Relaxed structures: Hg2GeTe4

In Hg2GeTe4, every Hg atom was replaced by Zn or Cd. Each began in the structure of Hg2GeTe4, and the atoms and the lattice relaxed within its symmetry.

Hg2GeTe4 (I-4), relaxed in vdW-DF3-opt2 (Quantum ESPRESSO):
{"group": "I-4", "cell": {"a": 6.168, "c": 12.081}, "sites": [["Ge", "2b", 0, 0, 0.5], ["Hg", "2a", 0, 0, 0], ["Hg", "2d", 0, 0.5, 0.75], ["Te", "8g", 0.1934, 0.2711, 0.3622]]}

Hg2GeTe4 (I-4), relaxed in HSEsol (our DFT code):
{"group": "I-4", "cell": {"a": 6.073, "c": 12.083}, "sites": [["Ge", "2b", 0, 0, 0.5], ["Hg", "2a", 0, 0, 0], ["Hg", "2d", 0, 0.5, 0.75], ["Te", "8g", 0.1998, 0.2651, 0.3656]]}

Hg2GeTe4 (I-4), relaxed in optB88-vdW (SIESTA):
{"group": "I-4", "cell": {"a": 6.278, "c": 12.288}, "sites": [["Ge", "2b", 0, 0, 0.5], ["Hg", "2a", 0, 0, 0], ["Hg", "2d", 0, 0.5, 0.75], ["Te", "8g", 0.1963, 0.2694, 0.363]]}

Zn2GeTe4 (I-4), relaxed in PBEsol (our DFT code):
{"group": "I-4", "cell": {"a": 5.88, "c": 11.739}, "sites": [["Ge", "2b", 0, 0, 0.5], ["Te", "8g", 0.2237, 0.2699, 0.3629], ["Zn", "2a", 0, 0, 0], ["Zn", "2d", 0, 0.5, 0.75]]}

Zn2GeTe4 (I-4), relaxed in r2SCAN (our DFT code):
{"group": "I-4", "cell": {"a": 5.95, "c": 11.984}, "sites": [["Ge", "2b", 0, 0, 0.5], ["Te", "8g", 0.2282, 0.2627, 0.3666], ["Zn", "2a", 0, 0, 0], ["Zn", "2d", 0, 0.5, 0.75]]}

Zn2GeTe4 (I-4), relaxed in vdW-DF3-opt2 (Quantum ESPRESSO):
{"group": "I-4", "cell": {"a": 5.93, "c": 11.82}, "sites": [["Ge", "2b", 0, 0, 0.5], ["Te", "8g", 0.2226, 0.2707, 0.3625], ["Zn", "2a", 0, 0, 0], ["Zn", "2d", 0, 0.5, 0.75]]}

Zn2GeTe4 (I-4), relaxed in HSEsol (our DFT code):
{"group": "I-4", "cell": {"a": 5.877, "c": 11.802}, "sites": [["Ge", "2b", 0, 0, 0.5], ["Te", "8g", 0.224, 0.2652, 0.3653], ["Zn", "2a", 0, 0, 0], ["Zn", "2d", 0, 0.5, 0.75]]}

Cd2GeTe4 (I-4), relaxed in vdW-DF3-opt2 (Quantum ESPRESSO):
{"group": "I-4", "cell": {"a": 6.177, "c": 12.07}, "sites": [["Cd", "2a", 0, 0, 0], ["Cd", "2d", 0, 0.5, 0.75], ["Ge", "2b", 0, 0, 0.5], ["Te", "8g", 0.1974, 0.2682, 0.3628]]}

Cd2GeTe4 (I-4), relaxed in HSEsol (our DFT code):
{"group": "I-4", "cell": {"a": 6.101, "c": 12.075}, "sites": [["Cd", "2a", 0, 0, 0], ["Cd", "2d", 0, 0.5, 0.75], ["Ge", "2b", 0, 0, 0.5], ["Te", "8g", 0.2008, 0.2627, 0.366]]}

Cd2GeTe4 (I-4), relaxed in optB88-vdW (SIESTA):
{"group": "I-4", "cell": {"a": 6.275, "c": 12.261}, "sites": [["Cd", "2a", 0, 0, 0], ["Cd", "2d", 0, 0.5, 0.75], ["Ge", "2b", 0, 0, 0.5], ["Te", "8g", 0.1994, 0.2677, 0.3633]]}

Cd2GeTe4 (I-4), held on the lattice of Hg2GeTe4, relaxed in HSE06 (our DFT code):
{"group": "I-4", "cell": {"a": 6.162, "c": 12.344}, "sites": [["Cd", "2a", 0, 0, 0], ["Cd", "2d", 0, 0.5, 0.75], ["Ge", "2b", 0, 0, 0.5], ["Te", "8g", 0.2022, 0.2597, 0.368]]}

Cd2GeTe4 (I-4), held on the lattice of Hg2GeTe4, relaxed in PBEsol (our DFT code):
{"group": "I-4", "cell": {"a": 6.087, "c": 12.016}, "sites": [["Cd", "2a", 0, 0, 0], ["Cd", "2d", 0, 0.5, 0.75], ["Ge", "2b", 0, 0, 0.5], ["Te", "8g", 0.1983, 0.2683, 0.3632]]}

Cd2GeTe4 (I-4), held on the lattice of Hg2GeTe4, relaxed in r2SCAN (our DFT code):
{"group": "I-4", "cell": {"a": 6.178, "c": 12.319}, "sites": [["Cd", "2a", 0, 0, 0], ["Cd", "2d", 0, 0.5, 0.75], ["Ge", "2b", 0, 0, 0.5], ["Te", "8g", 0.203, 0.26, 0.3676]]}

Cd2GeTe4 (I-4), held on the lattice of Hg2GeTe4, relaxed in vdW-DF3-opt2 (Quantum ESPRESSO):
{"group": "I-4", "cell": {"a": 6.168, "c": 12.081}, "sites": [["Cd", "2a", 0, 0, 0], ["Cd", "2d", 0, 0.5, 0.75], ["Ge", "2b", 0, 0, 0.5], ["Te", "8g", 0.1972, 0.2684, 0.3628]]}

Cd2GeTe4 (I-4), held on the lattice of Hg2GeTe4, relaxed in HSEsol (our DFT code):
{"group": "I-4", "cell": {"a": 6.072, "c": 12.084}, "sites": [["Cd", "2a", 0, 0, 0], ["Cd", "2d", 0, 0.5, 0.75], ["Ge", "2b", 0, 0, 0.5], ["Te", "8g", 0.2001, 0.2637, 0.3658]]}
